Relaxed structures from a DFT study of the reaction SiMe3(NMe2) → SiMe3* + NMe2* (dissociative adsorption) on bare rutile TiO2(110)

They can include metastable forms and reference structures, such as a clean host or a free molecule. Learned potentials proposed many of the starting structures, and made any amorphous part.

A slab (H12O78Ti36), relaxed in r2SCAN+rVV10 with the first 54 atoms held:
126
Lattice="10.9719 0 0 3.3121 10.4601 0 0 0 27.5" pbc="T T F"
H 0.693 0.504 6
H 3.074 2.247 6
H 5.455 3.991 6
H 7.835 5.734 6
H 10.216 7.477 6
H 12.597 9.221 6
H 6.201 1.511 6.433
O 2.484 1.582 6.391
O 4.865 3.325 6.391
H 8.581 3.255 6.433
H 10.962 4.998 6.433
O 7.245 5.068 6.391
H 2.371 6.741 6.433
O 9.626 6.812 6.391
H 4.751 8.485 6.433
O 12.007 8.555 6.391
H 7.132 10.228 6.433
O 3.415 10.299 6.391
O 6.676 0.872 7.001
O 9.057 2.615 7.001
O 11.438 4.358 7.001
O 2.846 6.102 7.001
O 5.227 7.845 7.001
O 7.608 9.588 7.001
Ti 0 0 8.27
Ti 5.486 0 8.27
O 9.032 0.152 8.27
O 4.321 1.591 8.27
Ti 2.381 1.743 8.27
Ti 7.867 1.743 8.27
O 11.413 1.895 8.27
O 6.701 3.335 8.27
Ti 4.761 3.487 8.27
Ti 10.247 3.487 8.27
O 2.821 3.639 8.27
O 9.082 5.078 8.27
Ti 1.656 5.23 8.27
Ti 7.142 5.23 8.27
O 5.202 5.382 8.27
O 11.463 6.821 8.27
Ti 4.037 6.973 8.27
Ti 9.523 6.973 8.27
O 7.583 7.125 8.27
O 2.871 8.565 8.27
Ti 6.417 8.717 8.27
Ti 11.903 8.717 8.27
O 9.963 8.869 8.27
O 5.252 10.308 8.27
O 6.676 0.872 9.538
O 9.057 2.615 9.538
O 11.438 4.358 9.538
O 2.846 6.102 9.538
O 5.227 7.845 9.538
O 7.608 9.588 9.538
O 2.402 1.73 10.308
O 4.782 3.474 10.308
O 7.163 5.217 10.308
O 9.544 6.961 10.309
O 11.924 8.704 10.308
O 3.333 10.447 10.308
Ti 1.231 0.833 11.469
Ti 3.612 2.577 11.468
Ti 5.994 4.318 11.469
Ti 8.375 6.061 11.469
Ti 10.752 7.809 11.469
Ti 13.137 9.546 11.469
O 8.644 0.692 11.554
O 4.74 1.03 11.564
O 11.026 2.435 11.554
O 7.121 2.773 11.565
O 2.434 4.178 11.554
O 9.501 4.516 11.564
O 4.815 5.922 11.554
O 11.882 6.259 11.565
O 7.195 7.665 11.554
O 3.29 8.003 11.565
O 9.576 9.408 11.553
O 5.671 9.746 11.565
Ti 6.709 0.838 11.689
Ti 9.092 2.577 11.689
Ti 11.469 4.327 11.688
Ti 2.879 6.067 11.689
Ti 5.262 7.808 11.689
Ti 7.639 9.555 11.689
O 2.396 1.736 12.846
O 4.776 3.48 12.846
O 7.157 5.223 12.846
O 9.538 6.966 12.847
O 11.918 8.71 12.846
O 3.326 10.453 12.846
O 6.698 0.853 13.53
O 9.079 2.596 13.53
O 11.459 4.34 13.53
O 2.868 6.083 13.53
O 5.249 7.826 13.53
O 7.63 9.57 13.53
Ti 2.399 1.732 14.642
Ti 4.779 3.475 14.642
Ti 7.16 5.218 14.642
Ti 9.541 6.961 14.642
Ti 11.921 8.705 14.642
Ti 3.33 10.448 14.642
O 9.08 0.097 14.968
O 4.309 1.618 14.958
Ti 7.884 1.73 15.018
O 11.461 1.841 14.967
O 6.69 3.361 14.959
Ti 10.265 3.473 15.017
O 2.87 3.584 14.967
O 9.071 5.105 14.959
Ti 1.673 5.217 15.018
O 5.251 5.328 14.968
O 11.451 6.848 14.959
Ti 4.055 6.959 15.018
O 7.631 7.071 14.967
O 2.86 8.591 14.958
Ti 6.435 8.703 15.018
O 10.012 8.814 14.968
O 5.241 10.335 14.958
Ti 8.816 10.446 15.017
O 6.693 0.86 16.079
O 9.074 2.603 16.079
O 11.454 4.346 16.079
O 2.863 6.09 16.079
O 5.244 7.833 16.079
O 7.624 9.577 16.079

A slab (C5H27NO78SiTi36), relaxed in r2SCAN+rVV10 with the first 54 atoms held:
148
Lattice="10.9719 0 0 3.3121 10.4601 0 0 0 27.5" pbc="T T F"
H 0.693 0.504 6
H 3.074 2.247 6
H 5.455 3.991 6
H 7.835 5.734 6
H 10.216 7.477 6
H 12.597 9.221 6
H 6.201 1.511 6.433
O 2.484 1.582 6.391
O 4.865 3.325 6.391
H 8.581 3.255 6.433
H 10.962 4.998 6.433
O 7.245 5.068 6.391
H 2.371 6.741 6.433
O 9.626 6.812 6.391
H 4.751 8.485 6.433
O 12.007 8.555 6.391
H 7.132 10.228 6.433
O 3.415 10.299 6.391
O 6.676 0.872 7.001
O 9.057 2.615 7.001
O 11.438 4.358 7.001
O 2.846 6.102 7.001
O 5.227 7.845 7.001
O 7.608 9.588 7.001
Ti 0 0 8.27
Ti 5.486 0 8.27
O 9.032 0.152 8.27
O 4.321 1.591 8.27
Ti 2.381 1.743 8.27
Ti 7.867 1.743 8.27
O 11.413 1.895 8.27
O 6.701 3.335 8.27
Ti 4.761 3.487 8.27
Ti 10.247 3.487 8.27
O 2.821 3.639 8.27
O 9.082 5.078 8.27
Ti 1.656 5.23 8.27
Ti 7.142 5.23 8.27
O 5.202 5.382 8.27
O 11.463 6.821 8.27
Ti 4.037 6.973 8.27
Ti 9.523 6.973 8.27
O 7.583 7.125 8.27
O 2.871 8.565 8.27
Ti 6.417 8.717 8.27
Ti 11.903 8.717 8.27
O 9.963 8.869 8.27
O 5.252 10.308 8.27
O 6.676 0.872 9.538
O 9.057 2.615 9.538
O 11.438 4.358 9.538
O 2.846 6.102 9.538
O 5.227 7.845 9.538
O 7.608 9.588 9.538
O 0.037 0.01 10.31
O 2.401 1.74 10.335
O 4.754 3.465 10.32
O 7.15 5.217 10.296
O 9.541 6.967 10.3
O 11.923 8.712 10.296
Ti 5.926 4.348 11.442
Ti 13.122 9.619 11.43
O 8.643 0.7 11.543
Ti 1.228 0.914 11.538
O 9.494 4.521 11.545
O 4.807 5.926 11.55
Ti 8.324 6.111 11.45
O 11.879 6.269 11.545
O 7.191 7.667 11.54
Ti 10.72 7.866 11.459
O 3.291 8.008 11.545
O 9.576 9.413 11.543
O 4.742 1.03 11.568
O 11.016 2.445 11.56
Ti 3.539 2.61 11.561
O 7.114 2.773 11.55
O 2.428 4.19 11.564
O 5.67 9.746 11.56
Ti 6.679 0.881 11.672
Ti 9.058 2.622 11.668
Ti 11.434 4.374 11.662
Ti 2.848 6.112 11.668
Ti 5.228 7.853 11.665
Ti 7.607 9.601 11.663
O 7.159 5.222 12.824
O 9.537 6.969 12.832
O 11.924 8.715 12.832
O 3.32 10.441 12.841
O 2.386 1.74 12.914
O 4.787 3.477 12.865
O 6.699 0.861 13.524
O 9.055 2.616 13.52
O 11.438 4.373 13.507
O 2.848 6.115 13.519
O 5.237 7.842 13.519
O 7.621 9.578 13.509
Ti 7.148 5.225 14.608
Ti 9.533 6.976 14.619
Ti 11.926 8.715 14.618
Ti 3.334 10.453 14.628
Ti 4.79 3.465 14.669
Ti 2.372 1.77 14.869
O 11.418 1.853 14.918
O 6.697 3.374 14.95
O 2.866 3.616 14.946
O 5.249 5.349 14.918
O 7.625 7.076 14.936
O 10.017 8.826 14.942
O 9.075 0.107 14.969
O 4.301 1.614 14.972
Ti 7.888 1.731 15.009
Ti 10.236 3.502 14.964
O 9.066 5.123 14.95
Ti 1.663 5.248 14.965
O 11.446 6.862 14.959
Ti 4.053 6.973 14.998
O 2.856 8.598 14.967
Ti 6.436 8.699 14.966
O 5.223 10.331 14.979
Ti 8.825 10.446 14.973
O 11.445 4.361 16.033
O 7.665 9.528 16.027
O 6.676 0.874 16.072
O 9.07 2.624 16.066
O 2.864 6.085 16.063
O 5.252 7.834 16.063
H 4.411 4.283 16.888
H 5.135 2.615 17.104
H 5.517 10.066 17.346
H 11.183 0.93 17.362
N 2.175 1.721 17.487
H 11.251 2.686 17.571
C 4.639 3.466 17.581
H 3.757 0.323 17.77
C 2.683 0.396 17.921
C 0.742 1.748 17.858
H 12.492 4.883 17.956
H 5.357 3.88 18.293
Si 3.067 2.977 18.462
C 2.001 4.452 18.829
H 0.616 1.594 18.938
H 2.456 0.224 18.978
H 2.64 5.221 19.275
H 12.202 4.198 19.56
H 4.307 1.469 20.049
C 3.553 2.253 20.12
H 2.7 1.857 20.675
H 3.974 3.066 20.718

A slab (C5H27NO78SiTi36), relaxed in r2SCAN+rVV10 with the first 54 atoms held:
148
Lattice="10.9719 0 0 3.3121 10.4601 0 0 0 27.5" pbc="T T F"
H 0.693 0.504 6
H 3.074 2.247 6
H 5.455 3.991 6
H 7.835 5.734 6
H 10.216 7.477 6
H 12.597 9.221 6
H 6.201 1.511 6.433
O 2.484 1.582 6.391
O 4.865 3.325 6.391
H 8.581 3.255 6.433
H 10.962 4.998 6.433
O 7.245 5.068 6.391
H 2.371 6.741 6.433
O 9.626 6.812 6.391
H 4.751 8.485 6.433
O 12.007 8.555 6.391
H 7.132 10.228 6.433
O 3.415 10.299 6.391
O 6.676 0.872 7.001
O 9.057 2.615 7.001
O 11.438 4.358 7.001
O 2.846 6.102 7.001
O 5.227 7.845 7.001
O 7.608 9.588 7.001
Ti 0 0 8.27
Ti 5.486 0 8.27
O 9.032 0.152 8.27
O 4.321 1.591 8.27
Ti 2.381 1.743 8.27
Ti 7.867 1.743 8.27
O 11.413 1.895 8.27
O 6.701 3.335 8.27
Ti 4.761 3.487 8.27
Ti 10.247 3.487 8.27
O 2.821 3.639 8.27
O 9.082 5.078 8.27
Ti 1.656 5.23 8.27
Ti 7.142 5.23 8.27
O 5.202 5.382 8.27
O 11.463 6.821 8.27
Ti 4.037 6.973 8.27
Ti 9.523 6.973 8.27
O 7.583 7.125 8.27
O 2.871 8.565 8.27
Ti 6.417 8.717 8.27
Ti 11.903 8.717 8.27
O 9.963 8.869 8.27
O 5.252 10.308 8.27
O 6.676 0.872 9.538
O 9.057 2.615 9.538
O 11.438 4.358 9.538
O 2.846 6.102 9.538
O 5.227 7.845 9.538
O 7.608 9.588 9.538
O 2.406 1.731 10.295
O 4.806 3.487 10.31
O 7.167 5.219 10.335
O 9.523 6.942 10.319
O 11.917 8.696 10.296
O 3.336 10.447 10.299
Ti 3.631 2.602 11.43
Ti 10.718 7.794 11.441
O 8.644 0.688 11.533
Ti 1.233 0.844 11.459
O 11.03 2.434 11.533
O 2.436 4.182 11.534
Ti 6.025 4.353 11.54
O 9.571 9.407 11.54
Ti 13.122 9.547 11.451
O 4.744 1.03 11.555
O 7.124 2.765 11.571
O 9.508 4.512 11.575
O 4.81 5.925 11.55
Ti 8.338 6.044 11.56
O 11.88 6.255 11.561
O 7.193 7.672 11.557
O 3.288 8.002 11.552
O 5.673 9.749 11.554
Ti 6.704 0.843 11.667
Ti 9.09 2.58 11.662
Ti 11.467 4.331 11.667
Ti 2.875 6.071 11.665
Ti 5.258 7.815 11.664
Ti 7.637 9.561 11.671
O 2.4 1.744 12.831
O 4.76 3.48 12.841
O 11.915 8.714 12.824
O 3.327 10.455 12.832
O 7.157 5.214 12.913
O 9.537 6.979 12.864
O 6.702 0.836 13.519
O 9.096 2.577 13.507
O 11.476 4.323 13.52
O 2.87 6.079 13.518
O 5.246 7.827 13.509
O 7.63 9.579 13.524
Ti 2.405 1.737 14.617
Ti 4.781 3.482 14.628
Ti 11.921 8.696 14.607
Ti 3.339 10.441 14.619
Ti 9.531 6.979 14.667
O 6.684 3.323 14.914
O 9.095 5.098 14.944
Ti 7.184 5.184 14.872
O 11.466 6.847 14.916
O 2.859 8.59 14.93
O 5.249 10.342 14.936
O 9.091 0.093 14.956
O 4.312 1.617 14.963
Ti 7.9 1.698 14.963
O 11.468 1.837 14.964
Ti 10.288 3.459 14.966
O 2.87 3.584 14.972
Ti 1.68 5.217 14.998
O 5.237 5.318 14.981
Ti 4.046 6.968 14.967
O 7.619 7.071 14.976
Ti 6.435 8.716 14.973
O 10.021 8.823 14.954
Ti 8.814 10.455 15.006
O 9.082 2.593 16.033
O 5.207 7.889 16.028
O 6.708 0.855 16.064
O 11.447 4.352 16.063
O 2.864 6.101 16.063
O 7.63 9.561 16.071
H 10.181 6.393 16.896
H 8.811 7.589 17.113
H 5.054 5.641 17.342
H 5.758 3.349 17.352
N 7.073 5.008 17.485
H 7.459 2.917 17.574
C 9.469 6.855 17.588
H 6.182 6.922 17.771
C 6.69 3.627 17.855
C 5.946 5.872 17.919
H 9.909 3.46 17.974
H 10.08 7.408 18.307
Si 8.531 5.501 18.466
C 9.633 4.054 18.841
H 6.498 3.552 18.934
H 5.715 5.7 18.975
H 10.553 4.449 19.282
H 9.17 3.398 19.581
H 7.446 7.133 20.045
C 7.971 6.18 20.119
H 7.336 5.481 20.669
H 8.868 6.34 20.725

A slab (C5H27NO78SiTi36), relaxed in r2SCAN+rVV10 with the first 54 atoms held:
148
Lattice="10.9719 0 0 3.3121 10.4601 0 0 0 27.5" pbc="T T F"
H 0.693 0.504 6
H 3.074 2.247 6
H 5.455 3.991 6
H 7.835 5.734 6
H 10.216 7.477 6
H 12.597 9.221 6
H 6.201 1.511 6.433
O 2.484 1.582 6.391
O 4.865 3.325 6.391
H 8.581 3.255 6.433
H 10.962 4.998 6.433
O 7.245 5.068 6.391
H 2.371 6.741 6.433
O 9.626 6.812 6.391
H 4.751 8.485 6.433
O 12.007 8.555 6.391
H 7.132 10.228 6.433
O 3.415 10.299 6.391
O 6.676 0.872 7.001
O 9.057 2.615 7.001
O 11.438 4.358 7.001
O 2.846 6.102 7.001
O 5.227 7.845 7.001
O 7.608 9.588 7.001
Ti 0 0 8.27
Ti 5.486 0 8.27
O 9.032 0.152 8.27
O 4.321 1.591 8.27
Ti 2.381 1.743 8.27
Ti 7.867 1.743 8.27
O 11.413 1.895 8.27
O 6.701 3.335 8.27
Ti 4.761 3.487 8.27
Ti 10.247 3.487 8.27
O 2.821 3.639 8.27
O 9.082 5.078 8.27
Ti 1.656 5.23 8.27
Ti 7.142 5.23 8.27
O 5.202 5.382 8.27
O 11.463 6.821 8.27
Ti 4.037 6.973 8.27
Ti 9.523 6.973 8.27
O 7.583 7.125 8.27
O 2.871 8.565 8.27
Ti 6.417 8.717 8.27
Ti 11.903 8.717 8.27
O 9.963 8.869 8.27
O 5.252 10.308 8.27
O 6.676 0.872 9.538
O 9.057 2.615 9.538
O 11.438 4.358 9.538
O 2.846 6.102 9.538
O 5.227 7.845 9.538
O 7.608 9.588 9.538
O 0.045 0 10.31
O 2.407 1.732 10.336
O 4.762 3.454 10.319
O 7.157 5.209 10.296
O 9.547 6.959 10.3
O 11.93 8.704 10.295
Ti 5.957 4.307 11.441
Ti 13.155 9.575 11.43
O 8.647 0.695 11.533
Ti 1.264 0.865 11.54
O 11.022 2.438 11.55
O 4.81 5.92 11.539
Ti 8.362 6.06 11.451
O 7.195 7.661 11.533
Ti 10.756 7.817 11.459
O 9.581 9.406 11.533
O 4.747 1.024 11.576
Ti 3.577 2.557 11.561
O 7.119 2.768 11.562
O 2.432 4.185 11.557
O 9.498 4.515 11.553
O 11.884 6.262 11.555
O 3.296 8.003 11.556
O 5.675 9.737 11.572
Ti 6.707 0.843 11.667
Ti 9.086 2.584 11.666
Ti 11.469 4.327 11.664
Ti 2.876 6.074 11.671
Ti 5.256 7.815 11.668
Ti 7.641 9.553 11.663
O 7.154 5.228 12.824
O 9.538 6.968 12.831
O 11.923 8.717 12.831
O 3.311 10.453 12.841
O 2.396 1.727 12.914
O 4.775 3.494 12.865
O 6.715 0.833 13.519
O 9.084 2.59 13.518
O 11.458 4.338 13.509
O 2.87 6.09 13.524
O 5.254 7.807 13.52
O 7.648 9.548 13.507
Ti 7.162 5.208 14.607
Ti 9.55 6.953 14.619
Ti 11.93 8.709 14.617
Ti 3.333 10.456 14.628
Ti 4.77 3.493 14.668
O 4.337 1.61 14.941
Ti 2.428 1.694 14.873
O 6.707 3.359 14.912
O 9.071 5.102 14.928
O 11.461 6.854 14.935
O 5.236 10.295 14.914
O 9.082 0.096 14.973
Ti 7.893 1.729 14.999
O 11.449 1.83 14.983
Ti 10.26 3.479 14.966
O 2.86 3.582 14.979
Ti 1.675 5.229 14.972
O 5.261 5.336 14.956
Ti 4.053 6.967 15.007
O 7.643 7.065 14.958
O 2.864 8.589 14.963
Ti 6.451 8.67 14.964
O 10.02 8.809 14.965
Ti 8.841 10.431 14.965
O 11.418 4.402 16.027
O 7.633 9.567 16.032
O 6.687 0.865 16.063
O 9.074 2.615 16.063
O 2.869 6.073 16.071
O 5.26 7.827 16.065
H 5.439 2.891 16.886
H 4.074 4.089 17.115
H 11.289 2.183 17.341
H 4.299 10.343 17.358
N 2.327 1.522 17.481
C 4.732 3.351 17.584
H 5.994 9.885 17.573
H 1.466 3.45 17.764
C 1.925 0.148 17.856
C 1.214 2.404 17.916
H 8.446 10.395 17.97
H 5.35 3.901 18.3
Si 3.792 1.998 18.46
C 4.88 0.542 18.835
H 1.737 0.078 18.936
H 0.983 2.238 18.972
H 5.812 0.927 19.26
H 7.729 10.36 19.588
H 2.721 3.633 20.044
C 3.24 2.677 20.116
H 2.603 1.983 20.668
H 4.14 2.833 20.718

A slab (C5H27NO78SiTi36), relaxed in r2SCAN+rVV10 with the first 54 atoms held:
148
Lattice="10.9719 0 0 3.3121 10.4601 0 0 0 27.5" pbc="T T F"
H 0.693 0.504 6
H 3.074 2.247 6
H 5.455 3.991 6
H 7.835 5.734 6
H 10.216 7.477 6
H 12.597 9.221 6
H 6.201 1.511 6.433
O 2.484 1.582 6.391
O 4.865 3.325 6.391
H 8.581 3.255 6.433
H 10.962 4.998 6.433
O 7.245 5.068 6.391
H 2.371 6.741 6.433
O 9.626 6.812 6.391
H 4.751 8.485 6.433
O 12.007 8.555 6.391
H 7.132 10.228 6.433
O 3.415 10.298 6.391
O 6.676 0.872 7.001
O 9.057 2.615 7.001
O 11.438 4.358 7.001
O 2.846 6.102 7.001
O 5.227 7.845 7.001
O 7.608 9.588 7.001
Ti 0 0 8.27
Ti 5.486 0 8.27
O 9.032 0.152 8.27
O 4.321 1.591 8.27
Ti 2.381 1.743 8.27
Ti 7.867 1.743 8.27
O 11.413 1.895 8.27
O 6.701 3.335 8.27
Ti 4.761 3.487 8.27
Ti 10.247 3.487 8.27
O 2.822 3.639 8.27
O 9.082 5.078 8.27
Ti 1.656 5.23 8.27
Ti 7.142 5.23 8.27
O 5.202 5.382 8.27
O 11.463 6.821 8.27
Ti 4.037 6.973 8.27
Ti 9.523 6.973 8.27
O 7.583 7.125 8.27
O 2.871 8.565 8.27
Ti 6.417 8.717 8.27
Ti 11.903 8.717 8.27
O 9.964 8.869 8.27
O 5.252 10.308 8.27
O 6.676 0.872 9.538
O 9.057 2.615 9.538
O 11.438 4.358 9.538
O 2.846 6.102 9.538
O 5.227 7.845 9.538
O 7.608 9.588 9.538
O 2.407 1.729 10.295
O 4.807 3.486 10.31
O 7.169 5.218 10.334
O 9.524 6.941 10.32
O 11.918 8.695 10.296
O 3.336 10.445 10.298
Ti 3.639 2.591 11.43
Ti 10.729 7.781 11.443
O 8.644 0.688 11.534
Ti 1.243 0.83 11.458
O 11.03 2.433 11.533
O 2.436 4.181 11.533
Ti 6.036 4.338 11.538
O 4.81 5.925 11.548
O 9.572 9.407 11.539
Ti 13.133 9.532 11.45
O 4.746 1.029 11.555
O 7.125 2.764 11.571
O 9.509 4.511 11.574
Ti 8.35 6.031 11.558
O 11.881 6.254 11.56
O 7.195 7.671 11.556
O 3.289 8.001 11.552
O 5.672 9.747 11.554
Ti 6.71 0.834 11.668
Ti 9.099 2.565 11.661
Ti 11.473 4.322 11.668
Ti 2.884 6.059 11.664
Ti 5.268 7.804 11.664
Ti 7.647 9.551 11.672
O 2.401 1.743 12.83
O 4.761 3.48 12.84
O 11.915 8.714 12.823
O 3.327 10.454 12.831
O 7.158 5.213 12.913
O 9.538 6.979 12.865
O 6.704 0.832 13.52
O 9.098 2.574 13.507
O 11.478 4.32 13.518
O 2.872 6.075 13.518
O 5.249 7.824 13.508
O 7.632 9.576 13.524
Ti 2.409 1.736 14.617
Ti 4.782 3.482 14.627
Ti 11.924 8.695 14.607
Ti 3.34 10.44 14.619
Ti 9.531 6.979 14.668
O 6.685 3.321 14.913
O 9.097 5.096 14.941
Ti 7.189 5.181 14.868
O 11.469 6.846 14.913
O 2.86 8.588 14.927
O 5.25 10.34 14.934
O 9.092 0.092 14.957
O 4.312 1.615 14.962
Ti 7.9 1.697 14.964
O 11.469 1.835 14.965
Ti 10.289 3.456 14.965
O 2.871 3.582 14.972
Ti 1.681 5.217 14.997
O 5.237 5.316 14.982
Ti 4.05 6.963 14.966
O 7.621 7.069 14.978
Ti 6.435 8.716 14.973
O 10.022 8.822 14.956
Ti 8.815 10.452 15.008
O 9.081 2.594 16.033
O 5.207 7.888 16.027
O 6.709 0.855 16.065
O 11.447 4.351 16.062
O 2.865 6.099 16.062
O 7.631 9.559 16.072
H 10.196 6.367 16.89
H 8.826 7.562 17.11
H 5.07 5.677 17.345
H 5.729 3.375 17.353
N 7.078 5.007 17.485
H 7.423 2.909 17.569
C 9.485 6.828 17.584
H 6.223 6.938 17.772
C 6.668 3.634 17.853
C 5.967 5.892 17.921
H 9.913 3.441 17.958
H 10.097 7.385 18.3
Si 8.543 5.478 18.464
C 9.627 4.017 18.833
H 6.479 3.56 18.933
H 5.735 5.725 18.977
H 10.541 4.393 19.301
H 9.143 3.346 19.547
H 7.477 7.117 20.046
C 7.996 6.16 20.119
H 7.359 5.468 20.674
H 8.897 6.317 20.72

A slab (C5H27NO78SiTi36), relaxed in r2SCAN+rVV10 with the first 54 atoms held:
148
Lattice="10.9719 0 0 3.3121 10.4601 0 0 0 27.5" pbc="T T F"
H 0.693 0.504 6
H 3.074 2.247 6
H 5.455 3.991 6
H 7.835 5.734 6
H 10.216 7.477 6
H 12.597 9.221 6
H 6.201 1.511 6.433
O 2.484 1.582 6.391
O 4.865 3.325 6.391
H 8.581 3.255 6.433
H 10.962 4.998 6.433
O 7.245 5.068 6.391
H 2.371 6.741 6.433
O 9.626 6.812 6.391
H 4.751 8.485 6.433
O 12.007 8.555 6.391
H 7.132 10.228 6.433
O 3.415 10.299 6.391
O 6.676 0.872 7.001
O 9.057 2.615 7.001
O 11.438 4.358 7.001
O 2.846 6.102 7.001
O 5.227 7.845 7.001
O 7.608 9.588 7.001
Ti 0 0 8.27
Ti 5.486 0 8.27
O 9.032 0.152 8.27
O 4.321 1.591 8.27
Ti 2.381 1.743 8.27
Ti 7.867 1.743 8.27
O 11.413 1.895 8.27
O 6.701 3.335 8.27
Ti 4.761 3.487 8.27
Ti 10.247 3.487 8.27
O 2.821 3.639 8.27
O 9.082 5.078 8.27
Ti 1.656 5.23 8.27
Ti 7.142 5.23 8.27
O 5.202 5.382 8.27
O 11.463 6.821 8.27
Ti 4.037 6.973 8.27
Ti 9.523 6.973 8.27
O 7.583 7.125 8.27
O 2.871 8.565 8.27
Ti 6.417 8.717 8.27
Ti 11.903 8.717 8.27
O 9.963 8.869 8.27
O 5.252 10.308 8.27
O 6.676 0.872 9.538
O 9.057 2.615 9.538
O 11.438 4.358 9.538
O 2.846 6.102 9.538
O 5.227 7.845 9.538
O 7.608 9.588 9.538
O 2.396 1.735 10.292
O 4.791 3.492 10.294
O 7.157 5.227 10.309
O 9.525 6.959 10.296
O 11.921 8.71 10.294
O 3.329 10.45 10.304
Ti 3.628 2.639 11.409
Ti 10.687 7.812 11.411
O 8.642 0.699 11.548
Ti 1.215 0.872 11.463
O 4.751 1.033 11.542
O 2.422 4.186 11.547
O 11.877 6.251 11.543
O 9.571 9.421 11.545
Ti 13.102 9.573 11.466
Ti 6.687 0.868 11.612
O 11.022 2.441 11.552
O 7.124 2.761 11.554
Ti 6.029 4.404 11.572
Ti 11.446 4.357 11.604
O 9.513 4.51 11.554
O 4.794 5.937 11.566
Ti 8.281 6.053 11.578
O 7.186 7.689 11.564
O 3.284 8.004 11.555
O 5.67 9.752 11.553
Ti 9.066 2.61 11.69
Ti 2.858 6.093 11.675
Ti 5.236 7.841 11.671
Ti 7.619 9.582 11.665
O 2.406 1.732 12.822
O 4.767 3.463 12.821
O 7.159 5.221 12.833
O 9.557 6.972 12.825
O 11.918 8.707 12.833
O 3.323 10.451 12.838
O 6.711 0.875 13.525
O 9.057 2.622 13.547
O 11.431 4.352 13.525
O 2.832 6.098 13.537
O 5.223 7.858 13.53
O 7.622 9.608 13.53
Ti 10.973 0.016 14.632
Ti 2.403 1.736 14.604
Ti 4.777 3.498 14.612
Ti 9.52 6.972 14.616
Ti 11.917 8.699 14.617
Ti 7.789 1.686 14.906
O 11.443 1.871 14.89
O 2.857 3.593 14.948
Ti 10.329 3.558 14.882
O 5.177 5.319 14.909
O 7.654 7.131 14.909
O 9.062 0.117 14.956
O 4.296 1.616 14.956
O 6.663 3.333 14.981
O 9.12 5.129 14.983
Ti 1.7 5.249 15.008
O 11.456 6.859 14.97
Ti 4.051 6.975 14.993
O 2.855 8.608 14.969
Ti 6.413 8.707 14.985
O 10.007 8.831 14.956
O 5.225 10.349 14.966
Ti 8.766 10.429 14.995
Ti 7.152 5.229 15.161
O 6.683 0.869 16.049
O 11.461 4.32 16.056
O 2.862 6.105 16.091
O 5.257 7.814 16.073
O 7.604 9.579 16.081
O 9.105 2.562 16.181
N 7.049 5.367 17.036
H 10.823 0.092 17.296
H 5.658 3.819 17.325
H 8.763 6.538 17.395
H 0.894 1.527 17.47
H 7.22 7.363 17.71
C 10.961 1.038 17.834
Si 9.464 2.165 17.778
C 5.969 4.76 17.788
H 5.097 5.425 17.849
C 7.746 6.404 17.776
H 7.874 0.281 18.208
H 10.504 4.382 18.229
H 7.115 1.832 18.526
C 8.053 1.28 18.605
C 9.816 3.713 18.745
H 6.299 4.524 18.806
H 7.832 6.13 18.831
H 11.137 0.754 18.876
H 8.887 4.249 18.942
H 8.301 1.189 19.667
H 10.255 3.447 19.711
